Relaxed crystal structures

Cu3Nb4O12 (Im-3), relaxed in r2SCAN:
{"group": "Im-3", "cell": {"a": 7.55}, "sites": [["Cu", "6b", 0, 0.5, 0.5], ["Nb", "8c", 0.25, 0.25, 0.25], ["O", "24g", 0, 0.1849, 0.3077]]}

Ag3Nb4O12 (Im-3), relaxed in r2SCAN:
{"group": "Im-3", "cell": {"a": 7.78}, "sites": [["Ag", "6b", 0, 0.5, 0.5], ["Nb", "8c", 0.25, 0.25, 0.25], ["O", "24g", 0, 0.2088, 0.2886]]}

Tl3Nb4O12 (R-3m), relaxed in r2SCAN:
{"group": "R-3m", "cell": {"a": 7.524, "c": 18.237}, "sites": [["Tl", "9e", 0.5, 0, 0], ["Nb", "3a", 0, 0, 0], ["Nb", "9d", 0.5, 0, 0.5], ["O", "18h", 0.1221, 0.8779, 0.1886], ["O", "18h", 0.8752, 0.1248, 0.0619]]}

Ag7Nb8O24 (R3), relaxed in r2SCAN:
{"group": "R3", "cell": {"a": 11.092, "c": 13.596}, "sites": [["Ag", "3a", 0, 0, 0.515], ["Ag", "9b", 0.3282, 0.1747, 0.1805], ["Ag", "9b", 0.1768, 0.3378, 0.346], ["Nb", "3a", 0, 0, 0.2699], ["Nb", "3a", 0, 0, 0.7701], ["Nb", "9b", 0.3369, 0.1627, 0.4356], ["Nb", "9b", 0.6632, 0.8269, 0.6026], ["O", "9b", 0.8346, 0.8804, 0.1727], ["O", "9b", 0.643, 0.0727, 0.3623], ["O", "9b", 0.6923, 0.5956, 0.3154], ["O", "9b", 0.5001, 0.7844, 0.5058], ["O", "9b", 0.1645, 0.12, 0.3416], ["O", "9b", 0.025, 0.259, 0.4814], ["O", "9b", 0.9748, 0.7398, 0.5297], ["O", "9b", 0.8357, 0.8816, 0.6692]]}

Na7Nb8O24 (R3), relaxed in r2SCAN:
{"group": "R3", "cell": {"a": 10.995, "c": 13.741}, "sites": [["Na", "3a", 0, 0, 0.527], ["Na", "9b", 0.3341, 0.1673, 0.1967], ["Na", "9b", 0.1675, 0.3325, 0.3614], ["Nb", "3a", 0, 0, 0.2699], ["Nb", "3a", 0, 0, 0.7698], ["Nb", "9b", 0.3365, 0.1673, 0.4369], ["Nb", "9b", 0.6645, 0.8326, 0.6032], ["O", "9b", 0.1673, 0.1149, 0.3402], ["O", "9b", 0.8318, 0.8824, 0.1767], ["O", "9b", 0.0022, 0.2189, 0.5043], ["O", "9b", 0.6695, 0.1099, 0.3382], ["O", "9b", 0.001, 0.7184, 0.5052], ["O", "9b", 0.6686, 0.6168, 0.3382], ["O", "9b", 0.8352, 0.948, 0.6709], ["O", "9b", 0.5038, 0.7204, 0.5026]]}

Ag7Nb8O24 (Pm), relaxed in r2SCAN:
{"group": "Pm", "cell": {"a": 7.947, "b": 7.754, "c": 7.839, "beta": 89.97}, "sites": [["Ag", "1a", 0.512, 0, 0.012], ["Ag", "1a", 0.0364, 0, 0.5194], ["Ag", "1a", 0.5068, 0, 0.5205], ["Ag", "1b", 0.0051, 0.5, 0.0302], ["Ag", "1b", 0.5321, 0.5, 0.0154], ["Ag", "1b", 0.0123, 0.5, 0.515], ["Ag", "1b", 0.511, 0.5, 0.5201], ["Nb", "2c", 0.2756, 0.249, 0.2672], ["Nb", "2c", 0.7736, 0.2433, 0.2763], ["Nb", "2c", 0.2687, 0.2527, 0.782], ["Nb", "2c", 0.7756, 0.2484, 0.774], ["O", "2c", 0.5041, 0.2757, 0.2242], ["O", "2c", 0.0039, 0.2265, 0.3075], ["O", "2c", 0.5021, 0.27, 0.8056], ["O", "2c", 0.0039, 0.2323, 0.7225], ["O", "2c", 0.3071, 0.2053, 0.5126], ["O", "2c", 0.2142, 0.2904, 0.0155], ["O", "2c", 0.7043, 0.2063, 0.5128], ["O", "2c", 0.7947, 0.2859, 0.0138], ["O", "1b", 0.2353, 0.5, 0.3063], ["O", "1b", 0.7686, 0.5, 0.3024], ["O", "1b", 0.2409, 0.5, 0.7184], ["O", "1b", 0.7597, 0.5, 0.7201], ["O", "1a", 0.2723, 0, 0.223], ["O", "1a", 0.731, 0, 0.2226], ["O", "1a", 0.2658, 0, 0.7976], ["O", "1a", 0.734, 0, 0.7969]]}

Ag7Nb8O24 (R3), relaxed in r2SCAN:
{"group": "R3", "cell": {"a": 10.708, "c": 16.049}, "sites": [["Ag", "3a", 0, 0, 0.36], ["Ag", "9b", 0.4953, -0.0092, 0.36], ["Ag", "9b", 0.5, -0.0022, 0.6422], ["Nb", "3a", 0, 0, 0.1489], ["Nb", "3a", 0, 0, 0.8481], ["Nb", "9b", 0.4995, -0.0008, 0.1528], ["Nb", "9b", 0.5025, 0.0015, 0.853], ["O", "9b", 0.8405, 0.977, 0.2361], ["O", "9b", 0.3369, 0.9744, 0.2386], ["O", "9b", 0.8375, 0.4735, 0.2376], ["O", "9b", 0.3406, 0.4678, 0.2392], ["O", "9b", 0.1633, 0.0227, 0.7678], ["O", "9b", 0.6624, 0.0274, 0.7644], ["O", "9b", 0.1604, 0.5241, 0.7647], ["O", "9b", 0.66, 0.5226, 0.7675]]}

Ag5Nb8O24 (P222), relaxed in r2SCAN:
{"group": "P222", "cell": {"a": 7.749, "b": 7.76, "c": 7.786}, "sites": [["Ag", "1a", 0, 0, 0], ["Ag", "1b", 0.5, 0, 0], ["Ag", "1c", 0, 0.5, 0], ["Ag", "1f", 0.5, 0, 0.5], ["Ag", "1h", 0.5, 0.5, 0.5], ["Nb", "4u", 0.2312, 0.2381, 0.2754], ["Nb", "4u", 0.2657, 0.2682, 0.7654], ["O", "4u", 0.0028, 0.2027, 0.792], ["O", "4u", 0.2074, 0.2824, 0.505], ["O", "4u", 0.2138, 0.4967, 0.2052], ["O", "4u", 0.2982, 0.0002, 0.701], ["O", "4u", 0.2997, 0.2012, 0], ["O", "4u", 0.4975, 0.2974, 0.2908]]}

AgNb2O6 (I222), relaxed in r2SCAN:
{"group": "I222", "cell": {"a": 7.739, "b": 7.668, "c": 7.737}, "sites": [["Ag", "2a", 0, 0, 0], ["Ag", "2d", 0, 0.5, 0], ["Nb", "8k", 0.2276, 0.2488, 0.2744], ["O", "8k", 0.0047, 0.1905, 0.7938], ["O", "8k", 0.1964, 0.5003, 0.2016], ["O", "8k", 0.2065, 0.2864, 0.5037]]}

Ag5Nb8O24 (P2/m), relaxed in r2SCAN:
{"group": "P2/m", "cell": {"a": 9.742, "b": 8.618, "c": 6.791, "beta": 96.03}, "sites": [["Ag", "1d", 0.5, 0, 0], ["Ag", "4o", 0.2516, 0.2498, 0.0003], ["Nb", "2l", 0.5, 0.197, 0.5], ["Nb", "2k", 0, 0.3077, 0.5], ["Nb", "2m", 0.2336, 0, 0.3125], ["Nb", "2n", 0.7378, 0.5, 0.3082], ["O", "2m", 0.3745, 0, 0.5546], ["O", "2n", 0.8792, 0.5, 0.5575], ["O", "2m", 0.2014, 0, 1.0329], ["O", "2n", 0.6962, 0.5, 1.0339], ["O", "4o", 0.3893, 0.1636, 0.2437], ["O", "4o", 0.8779, 0.6734, 0.2543], ["O", "4o", 0.1197, 0.1669, 0.3798], ["O", "4o", 0.62, 0.6628, 0.3922]]}
